Relaxed structures from a DFT study of N on O's site next to a vacancy of La in La2O3 (P-3m1)

They can include metastable forms and reference structures, such as a clean host or a free molecule. Learned potentials proposed many of the starting structures, and made any amorphous part.

A periodic cell (La95NO143, charge +2), relaxed in r2SCAN:
239
Lattice="-11.8057 0 -12.2535 11.8057 0 -12.2535 -11.8057 -13.632 0" pbc="T T T"
O -3.935 -4.535 -23.599
La -7.866 -9.141 -23.002
La -5.9 -5.696 -22.96
La -9.846 -12.374 -22.574
O -9.834 -10.253 -21.467
O -7.88 -6.886 -21.452
O -1.901 -3.375 -21.494
O 0.135 -0.079 -21.52
O -3.954 -6.809 -21.441
O -5.913 -3.417 -21.416
La -5.944 -7.943 -19.961
La -11.831 -11.318 -19.851
La -9.825 -7.94 -19.935
La -3.977 -4.552 -19.945
La -0.037 -4.567 -19.92
La -7.874 -4.516 -19.943
La -1.975 -1.15 -19.946
La -7.823 -11.346 -19.848
La 1.948 -1.176 -19.849
O -13.752 -12.512 -19.292
O -9.834 -12.495 -19.308
O -3.988 -9.095 -19.316
O -9.836 -5.68 -19.309
O -5.911 -5.699 -19.288
O -2.004 -5.661 -19.272
O -3.914 -2.282 -19.299
O -5.898 -12.515 -19.24
O -11.788 -9.083 -19.248
O -7.874 -9.109 -19.247
O -0.018 -2.295 -19.238
O -11.804 -11.363 -17.46
O -15.709 -11.35 -17.524
O -3.949 -11.333 -17.515
O -9.816 -7.975 -17.481
O -2.014 -7.959 -17.499
O -5.936 -7.946 -17.483
O -0.019 -4.567 -17.479
O -7.835 -4.526 -17.526
O -3.992 -4.524 -17.455
O -5.892 -1.161 -17.524
O -1.981 -1.129 -17.482
O -7.869 -11.37 -17.447
O 1.968 -1.152 -17.435
La -17.728 -12.486 -16.902
La -3.925 -2.252 -16.858
La -13.769 -12.491 -16.818
La -9.837 -12.508 -16.792
La -5.875 -12.508 -16.778
La -11.789 -9.064 -16.794
La -7.888 -9.107 -16.798
La -3.986 -9.092 -16.842
La -9.84 -5.664 -16.845
La -5.933 -5.701 -16.845
La -2.002 -5.673 -16.813
La 1.946 -5.693 -16.794
La -7.901 -2.263 -16.791
La -0.019 -2.297 -16.797
La 3.952 -2.294 -16.787
O -19.387 -13.422 -15.406
O -9.769 -3.706 -15.403
O -11.817 -13.628 -15.31
O -3.962 -13.585 -15.339
O -17.754 -10.271 -15.275
O -1.928 -10.254 -15.266
O -13.787 -10.229 -15.321
O -9.836 -10.238 -15.305
O -5.889 -10.222 -15.317
O -11.805 -6.867 -15.333
O -3.954 -6.814 -15.319
O -0.041 -6.816 -15.332
O -7.875 -6.736 -15.262
O 1.956 -3.454 -15.314
O -1.978 -3.411 -15.341
O -3.976 -0.009 -15.283
O 3.93 -0.006 -15.299
O -6.107 -3.275 -15.163
La -19.574 -11.377 -13.917
La -0.116 -11.346 -13.912
La -7.928 -4.59 -13.879
La -5.848 -1.046 -13.921
La -11.803 -11.363 -13.791
La -7.879 -11.366 -13.788
La -3.956 -11.363 -13.787
La -15.714 -11.345 -13.799
La -9.852 -7.952 -13.786
La 1.977 -7.992 -13.809
La -13.765 -7.93 -13.801
La -5.905 -7.943 -13.808
La -1.988 -7.935 -13.813
La 0 -4.565 -13.8
La 3.94 -4.569 -13.8
La -11.759 -4.486 -13.785
La -3.958 -4.524 -13.804
La -1.953 -1.135 -13.807
La 1.974 -1.148 -13.808
La 5.915 -1.14 -13.794
O -0.025 -9.083 -13.177
O -5.921 -5.67 -13.166
O 1.966 -5.729 -13.16
O -0.002 -2.289 -13.157
O 3.942 -2.293 -13.159
O 7.896 -2.252 -13.153
O -3.938 -2.243 -13.18
O -8.44 -1.825 -13.211
O -17.658 -12.476 -13.101
O -13.77 -12.497 -13.132
O -9.842 -12.506 -13.139
O -5.912 -12.497 -13.123
O -2.004 -12.468 -13.085
O -15.729 -9.088 -13.138
O -11.808 -9.094 -13.131
O -7.873 -9.085 -13.148
O -3.945 -9.085 -13.138
O -13.75 -5.663 -13.144
O -9.828 -5.709 -13.09
O -2 -5.662 -13.148
O 5.919 -5.687 -13.144
O -11.91 -2.334 -13.047
N -9.099 -0.811 -12.914
O -9.712 -0.915 -11.801
O -19.847 -11.485 -11.497
O 0.179 -11.457 -11.491
O -7.864 -4.404 -11.454
O -6.041 -1.214 -11.492
O -17.715 -7.976 -11.357
O 1.976 -7.993 -11.392
O -5.906 -7.93 -11.363
O -1.969 -7.95 -11.362
O 0.003 -4.568 -11.357
O 3.928 -4.569 -11.353
O -3.953 -4.517 -11.37
O 1.966 -1.151 -11.38
O -1.98 -1.142 -11.36
O -15.751 -11.37 -11.326
O -11.813 -11.366 -11.333
O -7.881 -11.352 -11.337
O -3.935 -11.35 -11.315
O -13.778 -7.947 -11.348
O -9.837 -7.949 -11.325
O -11.777 -4.571 -11.309
O 5.9 -1.14 -11.349
O 9.831 -1.1 -11.315
La -17.749 -12.531 -10.725
La -13.777 -12.504 -10.689
La -9.843 -12.523 -10.692
La -5.91 -12.499 -10.68
La -1.937 -12.474 -10.707
La -15.734 -9.097 -10.705
La -11.811 -9.088 -10.688
La -7.864 -9.086 -10.697
La -3.948 -9.075 -10.704
La -0.006 -9.108 -10.746
La -13.765 -5.677 -10.703
La -9.805 -5.669 -10.695
La -5.923 -5.66 -10.731
La -1.983 -5.673 -10.704
La 1.964 -5.717 -10.701
La -11.862 -2.306 -10.726
La 0.002 -2.282 -10.704
La 3.924 -2.283 -10.704
La 7.874 -2.254 -10.704
La -3.968 -2.237 -10.739
La -7.786 -2.333 -10.417
O -9.803 -3.257 -9.264
O -4.071 -0.065 -9.258
O -3.913 -13.629 -9.181
O -17.833 -10.318 -9.238
O -1.838 -10.266 -9.238
O -13.796 -10.203 -9.188
O -9.853 -10.198 -9.152
O -5.903 -10.176 -9.205
O 0.019 -6.876 -9.213
O -11.814 -6.805 -9.155
O -3.939 -6.781 -9.203
O -7.852 -6.704 -9.227
O -5.968 -3.367 -9.228
O -1.969 -3.408 -9.177
O 1.96 -3.402 -9.197
O -7.929 -0.068 -9.241
O 0.004 -0.038 -9.209
O 3.911 -0.016 -9.214
La -15.75 -11.362 -7.696
La -11.811 -11.351 -7.693
La -3.933 -11.378 -7.71
La -7.905 -11.332 -7.699
La -9.872 -7.955 -7.684
La -13.815 -7.945 -7.704
La -5.863 -7.949 -7.705
La -1.926 -7.938 -7.699
La -3.897 -4.559 -7.671
La 0.013 -4.522 -7.682
La -1.939 -1.179 -7.679
La 1.963 -1.13 -7.675
La 5.886 -1.149 -7.695
La -7.852 -4.6 -7.597
La -5.861 -1.141 -7.601
O -13.799 -12.52 -7.096
O -5.916 -12.484 -7.095
O -3.894 -9.093 -7.076
O -7.863 -9.027 -7.055
O -9.853 -12.497 -7.035
O -11.838 -9.057 -7.03
O -9.851 -5.678 -7.008
O -5.878 -5.675 -7
O -1.949 -5.685 -7.034
O -7.856 -2.298 -7.006
O -3.928 -2.29 -7.005
O 0.014 -2.271 -6.995
O 3.918 -2.259 -7.016
O -11.809 -11.317 -5.284
O -7.904 -11.303 -5.288
O -9.854 -8 -5.181
O -5.865 -7.973 -5.245
O -1.953 -7.949 -5.249
O -7.866 -4.577 -5.192
O -3.908 -4.554 -5.223
O -0.009 -4.521 -5.248
O -5.891 -1.155 -5.191
O -1.946 -1.165 -5.242
O 1.958 -1.129 -5.191
La -13.778 -12.517 -4.608
La -9.862 -12.501 -4.555
La -11.874 -9.069 -4.612
La -7.825 -9.059 -4.619
La -3.882 -9.089 -4.599
La -1.938 -5.675 -4.559
La -5.863 -5.687 -4.543
La -3.899 -2.286 -4.538
La 0.024 -2.271 -4.505
O -12.016 -13.389 -3.13
O -7.849 -6.855 -3.062
O -3.921 -6.829 -3.063
O -5.887 -3.433 -3.058
O -1.94 -3.394 -3.079
O -9.841 -10.538 -2.862
La -5.89 -7.954 -1.56
La -3.912 -4.528 -1.536
La -1.89 -1.116 -1.533
O -7.848 -9.117 -0.92

A periodic cell (La95NO143, charge +1, net moment 1 μB), relaxed in r2SCAN:
239
Lattice="-11.8057 0 -12.2535 11.8057 0 -12.2535 -11.8057 -13.632 0" pbc="T T T"
O -3.935 -4.531 -23.604
La -7.862 -9.143 -22.992
La -5.897 -5.694 -22.959
La -9.82 -12.449 -22.66
O -9.835 -10.292 -21.465
O -7.876 -6.877 -21.454
O -1.934 -3.388 -21.461
O 0.138 -0.047 -21.502
O -3.948 -6.807 -21.445
O -5.914 -3.414 -21.421
La -5.938 -7.941 -19.955
La -1.97 -1.161 -19.955
La -7.834 -11.36 -19.86
La -11.81 -11.342 -19.871
La -9.827 -7.948 -19.938
La -0.033 -4.551 -19.931
La -7.873 -4.518 -19.942
La -3.969 -4.54 -19.938
La 1.958 -1.179 -19.853
O -13.75 -12.518 -19.297
O -9.828 -12.509 -19.269
O -11.789 -9.094 -19.261
O -7.872 -9.109 -19.257
O -3.978 -9.086 -19.308
O -9.835 -5.685 -19.315
O -5.911 -5.694 -19.286
O -1.999 -5.659 -19.265
O -3.922 -2.272 -19.293
O -5.891 -12.513 -19.249
O -0.013 -2.288 -19.236
O -11.801 -11.368 -17.461
O -15.705 -11.349 -17.527
O -3.949 -11.328 -17.511
O -9.822 -7.984 -17.494
O -2.013 -7.951 -17.491
O -5.933 -7.941 -17.483
O -0.018 -4.561 -17.478
O -7.84 -4.52 -17.531
O -5.904 -1.162 -17.534
O -1.982 -1.137 -17.484
O -7.866 -11.37 -17.45
O -3.991 -4.517 -17.449
O 1.971 -1.162 -17.428
La -17.717 -12.499 -16.884
La -13.769 -12.5 -16.824
La -9.834 -12.511 -16.793
La -5.876 -12.51 -16.789
La -11.79 -9.074 -16.804
La -7.886 -9.102 -16.804
La -3.987 -9.085 -16.839
La -9.832 -5.669 -16.843
La -5.943 -5.688 -16.833
La -2.004 -5.662 -16.813
La 1.947 -5.69 -16.801
La -7.902 -2.259 -16.783
La -0.023 -2.292 -16.797
La 3.958 -2.296 -16.79
La -3.942 -2.239 -16.84
O -19.381 -13.432 -15.406
O -9.796 -3.715 -15.425
O -3.971 -13.586 -15.337
O -17.755 -10.287 -15.269
O -13.783 -10.228 -15.322
O -9.834 -10.235 -15.305
O -5.892 -10.22 -15.317
O -1.935 -10.244 -15.267
O -11.805 -6.869 -15.328
O -7.883 -6.75 -15.287
O -3.963 -6.806 -15.31
O -0.038 -6.812 -15.332
O 1.959 -3.465 -15.304
O -1.982 -3.409 -15.328
O -3.966 -0.003 -15.307
O -0.013 -0.003 -15.313
O 3.941 -0.009 -15.299
O -6.094 -3.281 -15.188
La -19.577 -11.407 -13.89
La -0.12 -11.349 -13.922
La -15.714 -11.355 -13.801
La -11.802 -11.362 -13.794
La -7.879 -11.359 -13.792
La -3.965 -11.351 -13.791
La 1.983 -7.997 -13.805
La -13.763 -7.933 -13.804
La -9.847 -7.941 -13.791
La -5.917 -7.917 -13.808
La -1.988 -7.934 -13.813
La 0.002 -4.567 -13.801
La 3.938 -4.572 -13.8
La -11.766 -4.501 -13.8
La -7.955 -4.503 -13.832
La -3.965 -4.52 -13.8
La 1.97 -1.151 -13.81
La -5.929 -1.068 -13.838
La -1.972 -1.139 -13.805
La 5.912 -1.135 -13.796
O -0.021 -9.084 -13.183
O 1.968 -5.736 -13.153
O -5.942 -5.642 -13.163
O -0.005 -2.29 -13.16
O 3.942 -2.294 -13.159
O 7.892 -2.251 -13.155
O -3.961 -2.245 -13.167
O -17.647 -12.48 -13.085
O -13.766 -12.5 -13.134
O -9.84 -12.508 -13.146
O -5.914 -12.495 -13.122
O -2.016 -12.462 -13.094
O -15.728 -9.09 -13.142
O -11.805 -9.093 -13.133
O -7.873 -9.081 -13.149
O -3.952 -9.073 -13.142
O -13.754 -5.667 -13.144
O -9.824 -5.697 -13.087
O -1.998 -5.665 -13.146
O 5.918 -5.691 -13.144
O -11.959 -2.354 -13.106
O -8.275 -1.979 -13.062
N -8.968 -0.843 -12.804
O -9.706 -1.035 -11.644
O -19.802 -11.453 -11.469
O 0.183 -11.467 -11.515
O -17.713 -7.974 -11.36
O -1.961 -7.959 -11.364
O 1.978 -8 -11.386
O -5.909 -7.924 -11.366
O 0.007 -4.571 -11.359
O 3.928 -4.568 -11.353
O -3.945 -4.526 -11.365
O -7.866 -4.447 -11.396
O -5.96 -1.176 -11.394
O 1.968 -1.151 -11.383
O -1.973 -1.143 -11.363
O -15.733 -11.362 -11.325
O -11.806 -11.363 -11.337
O -7.882 -11.352 -11.342
O -3.939 -11.345 -11.32
O -13.774 -7.941 -11.35
O -9.839 -7.949 -11.33
O -11.774 -4.553 -11.313
O 5.903 -1.139 -11.348
O 9.848 -1.098 -11.322
La -11.799 -2.269 -10.799
La -17.723 -12.512 -10.699
La -13.769 -12.507 -10.685
La -9.839 -12.523 -10.694
La -5.909 -12.497 -10.681
La -1.936 -12.471 -10.712
La -15.729 -9.09 -10.704
La -11.811 -9.086 -10.69
La -7.865 -9.083 -10.697
La -3.95 -9.071 -10.707
La 0.003 -9.131 -10.748
La -13.762 -5.663 -10.703
La -9.814 -5.674 -10.683
La -5.921 -5.656 -10.719
La -1.976 -5.683 -10.704
La 1.966 -5.721 -10.697
La 0.005 -2.286 -10.705
La 3.927 -2.283 -10.704
La 7.887 -2.252 -10.706
La -3.947 -2.248 -10.713
La -7.81 -2.301 -10.493
O -1.836 -10.275 -9.253
O -3.907 -13.628 -9.196
O -17.8 -10.296 -9.23
O -13.783 -10.197 -9.184
O -5.909 -10.175 -9.208
O 0.019 -6.878 -9.216
O -11.815 -6.799 -9.164
O -3.934 -6.797 -9.206
O -7.863 -6.749 -9.207
O -5.944 -3.39 -9.205
O -1.956 -3.407 -9.184
O 1.958 -3.399 -9.201
O -9.792 -3.283 -9.224
O -7.905 -0.037 -9.196
O -4.001 -0.033 -9.222
O 0.008 -0.035 -9.209
O 3.909 -0.011 -9.216
O -9.849 -10.198 -9.149
La -15.741 -11.36 -7.692
La -3.925 -11.383 -7.708
La -11.802 -11.341 -7.686
La -7.9 -11.34 -7.691
La -9.858 -7.953 -7.678
La -5.871 -7.957 -7.703
La -13.81 -7.936 -7.701
La -1.925 -7.944 -7.704
La -3.913 -4.56 -7.68
La 0.01 -4.524 -7.679
La -1.94 -1.168 -7.673
La 5.884 -1.151 -7.695
La 1.958 -1.132 -7.672
La -7.856 -4.584 -7.62
La -5.867 -1.144 -7.621
O -13.781 -12.509 -7.078
O -5.908 -12.487 -7.094
O -3.893 -9.098 -7.078
O -9.852 -12.499 -7.029
O -11.834 -9.048 -7.024
O -7.863 -9.042 -7.038
O -9.852 -5.68 -7.009
O -5.888 -5.688 -7.007
O -1.954 -5.689 -7.043
O -7.851 -2.295 -6.993
O -3.923 -2.29 -7.013
O 0.014 -2.273 -6.99
O 3.913 -2.257 -7.019
O -11.8 -11.306 -5.274
O -7.9 -11.316 -5.282
O -1.952 -7.954 -5.255
O -0.015 -4.528 -5.252
O -9.847 -8.002 -5.171
O -5.867 -7.983 -5.239
O -7.867 -4.577 -5.2
O -3.923 -4.561 -5.24
O -5.889 -1.155 -5.203
O -1.947 -1.164 -5.235
O 1.953 -1.132 -5.188
La -13.775 -12.512 -4.609
La -11.874 -9.06 -4.608
La -7.823 -9.078 -4.606
La -3.878 -9.093 -4.6
La -5.873 -5.694 -4.552
La -1.948 -5.674 -4.569
La -3.901 -2.294 -4.55
La -9.859 -12.507 -4.546
La 0.027 -2.282 -4.497
O -12.026 -13.379 -3.137
O -7.846 -6.854 -3.056
O -3.92 -6.829 -3.068
O -5.888 -3.436 -3.062
O -1.975 -3.421 -3.108
O -9.83 -10.551 -2.853
La -5.892 -7.96 -1.558
La -1.911 -1.105 -1.55
La -3.915 -4.529 -1.542
O -7.848 -9.125 -0.92
